Relaxed surfaces of NdCoZn4 (P-6m2)

Miller indices refer to the conventional cell with roughly a = 5.3 Å, c = 4.2 Å. A slab's termination, or an adsorbate's site, needn't be the most stable one. Unless it was free, the lattice is the bulk crystal's, which may come from another functional.

A (10-10) slab (6 Co, 6 Nd and 24 Zn atoms), relaxed in r2SCAN with the first 12 atoms held:
36
Lattice="5.2346 0 0 0 8.3919 0 0 0 27.6087" pbc="T T F"
Zn 0 0 12.293
Zn 0 4.196 12.293
Zn 1.339 2.098 13.066
Zn 3.896 2.098 13.066
Zn 1.339 6.294 13.066
Zn 3.896 6.294 13.066
Co 2.617 0 13.804
Co 2.617 4.196 13.804
Nd 0 0 15.315
Zn 2.617 2.098 15.28
Nd 0 4.196 15.315
Zn 2.617 6.294 15.28
Zn 2.617 0 7.948
Zn 2.617 4.196 7.948
Zn 1.309 2.098 8.508
Zn 3.925 2.098 8.508
Zn 1.309 6.294 8.508
Zn 3.925 6.294 8.508
Co 0 0 9.169
Co 0 4.196 9.169
Zn 0 2.098 10.713
Zn 0 6.294 10.713
Nd 2.617 0 10.833
Nd 2.617 4.196 10.833
Zn 2.617 0 16.802
Zn 2.617 4.196 16.802
Zn 1.299 2.098 17.609
Zn 3.936 2.098 17.609
Zn 1.299 6.294 17.609
Zn 3.936 6.294 17.609
Co 0 0 18.345
Co 0 4.196 18.345
Nd 2.617 0 19.788
Zn 0 2.098 19.798
Nd 2.617 4.196 19.788
Zn 0 6.294 19.798

A (11-20) slab (8 Co, 8 Nd and 32 Zn atoms), relaxed in r2SCAN:
48
Lattice="8.3919 0 0 0 9.0666 0 0 0 25.9285" pbc="T T F"
Zn 2.098 6.81 7.931
Zn 6.294 6.81 7.931
Zn 2.098 0.025 9.114
Zn 6.294 0.025 9.114
Nd 0 4.6 9.056
Nd 4.196 4.6 9.056
Co 0 7.645 9.123
Co 4.196 7.645 9.123
Zn 0 1.371 9.167
Zn 4.196 1.371 9.167
Zn 2.098 2.35 10.189
Zn 6.294 2.35 10.189
Zn 2.098 6.84 10.444
Zn 6.294 6.84 10.444
Co 0 3.021 11.499
Co 4.196 3.021 11.499
Zn 2.098 4.489 11.6
Zn 6.294 4.489 11.6
Zn 0 6.019 11.681
Zn 4.196 6.019 11.681
Nd 0 8.997 11.758
Nd 4.196 8.997 11.758
Zn 2.098 2.232 12.803
Zn 6.294 2.232 12.803
Zn 2.098 6.765 13.126
Zn 6.294 6.765 13.126
Zn 0 1.485 14.247
Zn 4.196 1.485 14.247
Nd 0 4.464 14.17
Nd 4.196 4.464 14.17
Zn 2.098 9.022 14.328
Zn 6.294 9.022 14.328
Co 0 7.555 14.429
Co 4.196 7.555 14.429
Zn 2.098 2.307 15.485
Zn 6.294 2.307 15.485
Zn 2.098 6.884 15.739
Zn 6.294 6.884 15.739
Co 0 3.112 16.806
Co 4.196 3.112 16.806
Zn 2.098 4.558 16.814
Zn 6.294 4.558 16.814
Zn 0 5.904 16.762
Zn 4.196 5.904 16.762
Nd 0 0.067 16.872
Nd 4.196 0.067 16.872
Zn 2.098 2.277 17.997
Zn 6.294 2.277 17.997

A (11-21) slab (10 Co, 10 Nd and 40 Zn atoms, net moment 0.2 μB), relaxed in r2SCAN:
60
Lattice="9.0666 0 0 0 9.8906 0 0 0 26.6234" pbc="T T F"
Zn 0.05 0.393 8.07
Nd 4.525 2.227 8.843
Zn 7.658 2.299 8.826
Zn 6.728 4.702 8.832
Zn 3.191 7.132 8.805
Zn 2.285 9.645 8.788
Nd 0.021 7.113 8.855
Zn 6.867 9.605 8.891
Zn 2.335 4.693 8.96
Co 6.017 7.04 9.049
Co 1.491 2.191 9.055
Zn 4.568 8.985 9.815
Zn 0.041 4.03 9.977
Co 5.911 0.882 10.947
Zn 3.041 0.8 11.071
Zn 2.272 3.303 11.093
Zn 6.763 3.26 11.105
Nd 4.51 5.712 11.103
Zn 7.556 5.772 11.111
Co 1.417 5.859 11.097
Zn 2.227 8.233 11.073
Zn 6.742 8.249 11.077
Nd 9.053 0.812 11.163
Zn 4.551 2.574 12.189
Zn 0.005 7.556 12.209
Zn 2.256 1.849 13.348
Zn 6.743 1.872 13.276
Zn 3.008 4.35 13.312
Co 6.067 4.35 13.312
Nd 9.051 4.35 13.312
Zn 6.743 6.827 13.347
Zn 2.256 6.851 13.275
Co 1.534 9.295 13.312
Nd 4.533 9.295 13.312
Zn 7.525 9.295 13.312
Zn 0.005 1.143 14.415
Zn 4.551 6.126 14.434
Zn 6.742 0.45 15.546
Co 1.417 2.841 15.526
Zn 7.556 2.927 15.513
Nd 4.51 2.987 15.52
Zn 2.272 5.396 15.531
Zn 6.763 5.44 15.519
Nd 9.053 7.888 15.46
Zn 2.227 0.466 15.551
Zn 3.041 7.9 15.553
Co 5.911 7.818 15.677
Zn 0.041 4.669 16.647
Zn 4.568 9.605 16.809
Co 6.017 1.659 17.574
Co 1.491 6.508 17.568
Zn 2.335 4.007 17.663
Zn 6.867 8.985 17.732
Nd 0.021 1.587 17.768
Zn 3.191 1.568 17.819
Zn 6.728 3.998 17.791
Zn 7.658 6.401 17.797
Nd 4.525 6.473 17.78
Zn 2.285 8.946 17.836
Zn 0.05 8.307 18.553

A (21-31) slab (14 Co, 14 Nd and 56 Zn atoms), relaxed in r2SCAN with the first 28 atoms held:
84
Lattice="9.8906 0 0 -4.3498 12.6927 0 0 0 26.1012" pbc="T T F"
Zn 5.936 3.86 11.221
Zn 3.761 10.207 11.221
Co 7.716 2.029 11.461
Co 5.541 8.375 11.461
Zn 0.282 1.484 11.959
Zn 5.259 1.52 11.996
Nd -0.79 4.662 11.99
Zn -1.893 7.83 11.959
Zn 3.084 7.866 11.996
Nd -2.965 11.009 11.99
Zn 2.77 0.949 12.519
Zn 0.595 7.296 12.519
Zn 2.376 5.414 12.808
Zn 0.201 11.761 12.808
Co 4.156 3.583 13.048
Co 1.981 9.929 13.048
Zn 6.612 3.038 13.546
Zn 4.437 9.384 13.546
Zn 1.699 3.074 13.582
Nd 5.541 6.216 13.576
Zn -0.476 9.42 13.582
Nd 3.366 12.563 13.576
Zn -0.79 2.504 14.105
Zn -2.965 8.85 14.105
Zn 0.99 0.622 14.394
Zn -1.185 6.968 14.394
Co 0.595 5.137 14.634
Co -1.579 11.483 14.634
Zn 3.482 3.288 7.552
Zn 1.307 9.634 7.552
Zn 3.33 0.788 8.102
Zn 1.155 7.134 8.102
Co 2.874 5.357 8.672
Co 0.699 11.703 8.672
Nd 6.359 1.608 8.844
Zn 0.449 4.725 8.811
Zn 5.259 4.741 8.762
Nd 4.184 7.954 8.844
Zn -1.726 11.071 8.811
Zn 3.084 11.087 8.762
Zn 7.778 4.392 9.232
Zn 5.604 10.739 9.232
Zn -0.376 2.421 9.624
Zn -2.551 8.767 9.624
Co 1.346 0.412 9.904
Co -0.829 6.759 9.904
Zn 8.797 0.025 10.347
Zn 6.622 6.371 10.347
Nd 2.726 3.111 10.42
Nd 0.551 9.457 10.42
Zn 1.62 6.325 10.471
Zn -0.555 12.671 10.471
Zn 4.161 5.77 10.936
Zn 1.986 12.116 10.936
Nd 4.111 1.476 15.14
Nd 1.936 7.822 15.14
Zn 3.019 4.605 15.163
Zn 8.073 4.626 15.246
Zn 0.844 10.951 15.163
Zn 5.898 10.972 15.246
Zn 5.524 4.092 15.675
Zn 3.349 10.439 15.675
Zn 7.307 2.216 15.901
Zn 5.133 8.562 15.901
Co 9.126 0.265 16.223
Co 6.951 6.612 16.223
Nd 0.522 2.989 16.807
Zn 4.456 6.194 16.773
Nd -1.653 9.335 16.807
Zn 2.281 12.54 16.773
Zn -0.526 6.185 16.878
Zn -2.7 12.531 16.878
Zn 2.027 5.664 17.362
Zn -0.148 12.01 17.362
Co 5.535 2.006 17.614
Co 3.36 8.352 17.614
Zn 3.764 3.812 17.65
Zn 1.589 10.159 17.65
Zn 3.126 1.48 18.077
Zn 0.951 7.826 18.077
Zn 7.985 1.469 18.19
Zn 5.81 7.815 18.19
Nd 6.846 4.637 18.273
Nd 4.671 10.984 18.273
